Relaxed structures: I4/mmm In(101) on I41md NbP(101)

4 cells of In(101) on 2 of NbP(101), with [010] along [010]; the film is strained by +3.0% and +0.8% in the plane and −3.2% along its normal. The learned potential PET-MAD placed the film on the substrate, for up to three pairs of terminations. DFT then relaxed up to 6 Å on each side of the interface, with the rest of the substrate held and the rest of the film rigid, and the same atoms of each slab alone.

The interface (In20Nb16P16), relaxed in r2SCAN+rVV10:
52
Lattice="3.3343 0 0 0 11.8763 0 0 0 38.4" pbc="T T F"
P 1.655 1.768 7.04
P 3.323 7.706 7.04
Nb 0.003 5.631 8.245
Nb 1.67 11.57 8.245
Nb 0 2.3 8.89
Nb 1.667 8.238 8.89
P 1.669 4.17 9.393
P 0.002 10.108 9.393
P 1.666 0.981 10.277
P 3.333 6.919 10.277
Nb 0.001 4.6 11.307
Nb 1.668 10.538 11.307
Nb 0.002 1.411 12.119
Nb 1.669 7.349 12.119
P 1.667 3.233 12.643
P 0 9.171 12.643
P 1.667 0.03 13.443
P 0 5.968 13.443
Nb 0 3.67 14.514
Nb 1.668 9.608 14.515
Nb 0 0.457 15.31
Nb 1.668 6.395 15.31
P 1.667 2.283 15.836
P 0.002 8.221 15.836
P 3.333 5.023 16.668
P 1.669 10.961 16.667
Nb 3.333 2.718 17.672
Nb 1.67 8.656 17.673
Nb 1.666 5.448 18.467
Nb 0.002 11.385 18.466
P 1.664 1.327 18.967
P 0.004 7.266 18.969
In 3.311 3.94 20.529
In 1.693 9.878 20.532
In 3.326 0.91 21.215
In 1.679 6.849 21.219
In 3.162 3.465 23.541
In 1.829 9.404 23.549
In 1.57 0.616 23.821
In 0.101 6.541 23.828
In 0.795 2.286 26.415
In 2.462 5.255 26.415
In 0.795 8.224 26.415
In 2.462 11.193 26.415
In 2.466 1.26 28.963
In 0.799 4.229 28.963
In 2.466 7.199 28.963
In 0.799 10.168 28.963
In 0.805 0.245 31.612
In 2.473 3.215 31.612
In 0.805 6.184 31.612
In 2.473 9.153 31.612

The strained slab of I4/mmm In(101) alone (In20), relaxed in r2SCAN+rVV10:
20
Lattice="3.3343 0 0 0 11.8763 0 0 0 24" pbc="T T F"
In 2.489 1.316 6.832
In 0.822 4.285 6.832
In 2.489 7.254 6.832
In 0.822 10.223 6.832
In 0.822 0.29 9.497
In 2.489 3.26 9.497
In 0.822 6.229 9.497
In 2.489 9.198 9.497
In 0.821 2.231 11.994
In 2.488 5.2 11.994
In 0.821 8.169 11.994
In 2.488 11.139 11.994
In 2.493 1.206 14.542
In 0.826 4.175 14.542
In 2.493 7.144 14.542
In 0.826 10.113 14.542
In 0.832 0.191 17.191
In 2.499 3.16 17.191
In 0.832 6.129 17.191
In 2.499 9.098 17.191

The interface (In20Nb16P16), relaxed in r2SCAN+rVV10:
52
Lattice="3.3343 0 0 0 11.8763 0 0 0 38.4" pbc="T T F"
Nb 3.334 5.784 7.359
Nb 1.667 11.722 7.359
Nb 0.003 2.273 8.048
Nb 1.67 8.211 8.048
P 1.668 4.182 8.314
P 0.001 10.12 8.314
P 1.668 1.038 9.406
P 0.001 6.976 9.406
Nb 0.001 4.625 10.309
Nb 1.668 10.563 10.309
Nb 0.002 1.448 11.207
Nb 1.669 7.386 11.207
P 1.667 3.295 11.683
P 3.334 9.233 11.683
P 1.667 0.03 12.494
P 0 5.968 12.494
Nb 0 3.67 13.559
Nb 1.667 9.608 13.559
Nb 0.001 0.467 14.366
Nb 1.667 6.406 14.366
P 1.667 2.298 14.887
P 0.001 8.236 14.887
P 3.333 5.035 15.688
P 1.669 10.973 15.688
Nb 0 2.749 16.762
Nb 1.668 8.687 16.762
Nb 1.662 5.485 17.559
Nb 0.005 11.423 17.56
P 1.672 1.377 18.069
P 3.33 7.315 18.069
P 0.007 4.08 18.894
P 1.66 10.018 18.893
In 1.4 2.158 20.619
In 0.265 8.095 20.619
In 1.703 5.346 20.708
In 3.297 11.285 20.707
In 2.538 1.886 23.505
In 0.565 4.865 23.481
In 2.458 7.819 23.505
In 1.119 10.808 23.476
In 0.824 0.771 26.116
In 2.491 3.74 26.116
In 0.824 6.709 26.116
In 2.491 9.678 26.116
In 0.828 2.715 28.664
In 2.495 5.684 28.664
In 0.828 8.653 28.664
In 2.495 11.622 28.664
In 2.502 1.7 31.312
In 0.834 4.669 31.312
In 2.502 7.638 31.312
In 0.834 10.607 31.312
